Relaxed crystal structures

V4SiO10 (P42/m), relaxed in r2SCAN+U:
{"group": "P4_2/m", "cell": {"a": 9.89, "c": 2.879}, "sites": [["Si", "2c", 0, 0.5, 0], ["V", "4j", 0.4101, 0.2928, 0], ["V", "4j", 0.2037, 0.8996, 0], ["O", "4j", 0.1682, 0.5558, 0], ["O", "4j", 0.5805, 0.3608, 0], ["O", "4j", 0.2215, 0.2456, 0], ["O", "4j", 0.3886, 0.9633, 0], ["O", "4j", 0.0255, 0.8379, 0]]}

V3Si2O7 (C2/m), relaxed in r2SCAN+U:
{"group": "C2/m", "cell": {"a": 5.232, "b": 8.86, "c": 7.231, "beta": 101.25}, "sites": [["V", "2a", 0, 0, 0], ["V", "4g", 0, 0.3068, 0], ["Si", "4i", 0.4251, 0, 0.2754], ["O", "4i", 0.6731, 0, 0.1668], ["O", "8j", 0.2471, 0.1459, 0.1852], ["O", "2d", 0.5, 0, 0.5]]}

V5SiO12 (P2/m), relaxed in r2SCAN+U:
{"group": "P2/m", "cell": {"a": 4.417, "b": 2.892, "c": 13.319, "beta": 90.24}, "sites": [["Si", "1a", 0, 0, 0], ["V", "2n", 0.4938, 0.5, 0.159], ["V", "2m", -0.0033, 0, 0.3292], ["V", "1h", 0.5, 0.5, 0.5], ["O", "2m", 0.2901, 0, 0.0903], ["O", "2m", 0.2906, 0, 0.4319], ["O", "2m", 0.7073, 0, 0.2274], ["O", "2n", 0.8175, 0.5, 0.0622], ["O", "2n", 0.2107, 0.5, 0.2615], ["O", "2n", 0.7911, 0.5, 0.3976]]}
